Relaxed structures: Fm-3m KF(100) on Fd-3m MgSc2S4(110)

6 cells of KF(100) on 1 of MgSc2S4(110), with [011] along [1-10]; the film is strained by +0.8% and −5.0% in the plane and +0.9% along its normal. The learned potential PET-MAD placed the film on the substrate, for up to three pairs of terminations. DFT then relaxed up to 6 Å on each side of the interface, with the rest of the substrate held and the rest of the film rigid, and the same atoms of each slab alone.

The interface (42 F, 42 K, 10 Mg, 40 S and 20 Sc atoms), relaxed in r2SCAN+rVV10:
154
Lattice="7.5195 0 0 0 10.6342 0 0 0 51.2" pbc="T T F"
S 3.776 6.367 6.869
S 3.757 1.553 7.205
Sc 3.76 4.106 7.389
Mg 3.76 7.926 8.699
S 1.801 9.395 8.945
S 5.714 9.401 8.95
Sc 2.06 1.17 9.047
Sc 5.458 1.175 9.047
S 1.918 3.827 9.001
S 5.599 3.829 9.007
Mg -0.001 5.178 9.273
S 0.001 1.29 10.599
Sc 0 9.346 10.712
S 3.757 1.477 10.819
Sc 3.76 4.069 10.899
S 3.759 6.582 10.921
S 7.518 6.778 10.959
Mg 3.76 0 12.709
Mg 0 2.659 12.709
S 1.991 4.066 12.709
S 5.529 4.066 12.709
Sc 1.88 6.646 12.709
Sc 5.64 6.646 12.709
S 1.769 9.226 12.709
S 5.751 9.226 12.709
S 3.76 6.568 14.478
S 0 6.725 14.478
Sc 3.76 3.988 14.589
Sc 0 9.305 14.589
S 0 1.251 14.7
S 3.76 1.408 14.7
Sc 1.88 1.329 16.469
Sc 5.64 1.329 16.469
S 1.991 3.909 16.469
S 5.529 3.909 16.469
Mg 0 5.317 16.469
Mg 3.76 7.976 16.469
S 1.769 9.383 16.469
S 5.751 9.383 16.469
S 0 1.251 18.238
S 3.76 1.408 18.238
Sc 3.76 3.988 18.349
Sc 0 9.305 18.349
S 3.76 6.568 18.46
S 0 6.725 18.46
Mg 0.004 2.594 20.166
Sc 1.875 6.711 20.229
Sc 5.653 6.712 20.23
S 1.734 9.254 20.238
Mg 3.773 10.53 20.154
S 1.95 4.097 20.308
S 5.577 4.097 20.275
S 5.813 9.257 20.258
S 3.767 6.625 21.944
S 3.788 1.484 22.009
S 0.008 6.766 22.007
Sc 3.791 4.101 22.19
S 0.047 1.364 22.289
Sc 0.038 9.344 22.299
Mg 0.068 4.481 22.755
Sc 2.131 1.271 23.83
Sc 5.471 1.269 23.805
S 5.626 3.835 23.971
S 1.999 3.852 24.01
Mg 3.813 8.082 23.954
S 1.799 9.475 24.055
S 5.823 9.483 24.068
S 3.815 1.451 25.622
S 3.968 6.553 25.725
Sc 3.834 4.167 25.923
K 7.201 6.496 26.883
F 2.436 4.017 27.359
F 5.206 4.005 27.399
K 3.682 9.388 27.756
K 7.469 2.354 28.108
F 1.634 7.607 28.419
K 7.452 9.466 28.42
F 1.757 0.598 28.509
F 5.671 0.608 28.527
F 5.621 7.688 28.523
K 3.72 2.108 28.612
K 3.628 6.117 28.632
F 7.469 2.413 30.851
K 1.774 7.679 31.033
K 1.824 0.55 31.087
K 5.588 0.542 31.091
F 3.709 2.417 31.138
K 5.621 7.68 31.074
F 3.695 9.425 31.106
F 7.469 9.466 31.142
K 1.795 4.143 31.178
K 5.62 4.15 31.157
F 3.701 5.84 31.151
F 7.47 5.841 31.208
F 1.826 0.582 33.771
F 5.585 0.582 33.771
K 3.705 2.355 33.771
K 7.465 2.355 33.771
F 1.826 4.127 33.771
F 5.585 4.127 33.771
K 3.705 5.899 33.771
K 7.465 5.899 33.771
F 1.826 7.672 33.771
F 5.585 7.672 33.771
K 3.705 9.444 33.771
K 7.465 9.444 33.771
K 1.826 0.582 36.433
K 5.585 0.582 36.433
F 3.705 2.355 36.433
F 7.465 2.355 36.433
K 1.826 4.127 36.433
K 5.585 4.127 36.433
F 3.705 5.899 36.433
F 7.465 5.899 36.433
K 1.826 7.672 36.433
K 5.585 7.672 36.433
F 3.705 9.444 36.433
F 7.465 9.444 36.433
F 1.826 0.582 39.095
F 5.585 0.582 39.095
K 3.705 2.355 39.095
K 7.465 2.355 39.095
F 1.826 4.127 39.095
F 5.585 4.127 39.095
K 3.705 5.899 39.095
K 7.465 5.899 39.095
F 1.826 7.672 39.095
F 5.585 7.672 39.095
K 3.705 9.444 39.095
K 7.465 9.444 39.095
K 1.834 0.59 41.76
K 5.594 0.59 41.76
F 3.711 2.362 41.769
F 7.471 2.362 41.769
K 1.834 4.135 41.76
K 5.594 4.135 41.76
F 3.711 5.907 41.769
F 7.471 5.907 41.769
K 1.834 7.68 41.76
K 5.594 7.68 41.76
F 3.711 9.451 41.769
F 7.471 9.451 41.769
F 1.826 0.582 44.402
F 5.586 0.582 44.402
K 3.706 2.355 44.426
K 7.466 2.355 44.426
F 1.826 4.127 44.402
F 5.586 4.127 44.402
K 3.706 5.899 44.426
K 7.466 5.899 44.426
F 1.826 7.671 44.402
F 5.586 7.671 44.402
K 3.706 9.444 44.426
K 7.466 9.444 44.426

The strained slab of Fm-3m KF(100) alone (42 F and 42 K atoms), relaxed in r2SCAN+rVV10:
84
Lattice="7.5195 0 0 0 10.6342 0 0 0 30.24" pbc="T T F"
F 1.863 0.556 7.146
F 5.623 0.556 7.146
K 3.743 2.329 7.128
K 7.503 2.329 7.128
F 1.863 4.101 7.146
F 5.623 4.101 7.146
K 3.743 5.873 7.128
K 7.503 5.873 7.128
F 1.863 7.646 7.146
F 5.623 7.646 7.146
K 3.743 9.418 7.128
K 7.503 9.418 7.128
K 1.863 0.556 9.796
K 5.623 0.556 9.796
F 3.743 2.329 9.79
F 7.503 2.329 9.79
K 1.863 4.101 9.796
K 5.623 4.101 9.796
F 3.743 5.874 9.79
F 7.503 5.874 9.79
K 1.863 7.646 9.796
K 5.623 7.646 9.796
F 3.743 9.419 9.79
F 7.503 9.419 9.79
F 1.864 0.556 12.457
F 5.623 0.556 12.457
K 3.743 2.328 12.457
K 7.503 2.328 12.457
F 1.864 4.101 12.457
F 5.623 4.101 12.457
K 3.743 5.873 12.457
K 7.503 5.873 12.457
F 1.864 7.645 12.457
F 5.623 7.645 12.457
K 3.743 9.418 12.457
K 7.503 9.418 12.457
K 1.864 0.556 15.119
K 5.623 0.556 15.119
F 3.743 2.328 15.119
F 7.503 2.328 15.119
K 1.864 4.101 15.119
K 5.623 4.101 15.119
F 3.743 5.873 15.119
F 7.503 5.873 15.119
K 1.864 7.645 15.119
K 5.623 7.645 15.119
F 3.743 9.418 15.119
F 7.503 9.418 15.119
F 1.864 0.556 17.781
F 5.623 0.556 17.781
K 3.743 2.328 17.781
K 7.503 2.328 17.781
F 1.864 4.101 17.781
F 5.623 4.101 17.781
K 3.743 5.873 17.781
K 7.503 5.873 17.781
F 1.864 7.645 17.781
F 5.623 7.645 17.781
K 3.743 9.418 17.781
K 7.503 9.418 17.781
K 1.872 0.564 20.445
K 5.632 0.564 20.445
K 1.872 4.108 20.445
K 5.632 4.108 20.445
K 1.872 7.653 20.445
K 5.632 7.653 20.445
F 3.749 2.336 20.455
F 7.509 2.336 20.455
F 3.749 5.88 20.455
F 7.509 5.88 20.455
F 3.749 9.425 20.455
F 7.509 9.425 20.455
F 1.864 0.555 23.087
F 5.624 0.555 23.087
K 3.744 2.328 23.112
K 7.504 2.328 23.112
F 1.864 4.1 23.087
F 5.624 4.1 23.087
K 3.744 5.873 23.112
K 7.504 5.873 23.112
F 1.864 7.645 23.087
F 5.624 7.645 23.087
K 3.744 9.418 23.112
K 7.504 9.418 23.112
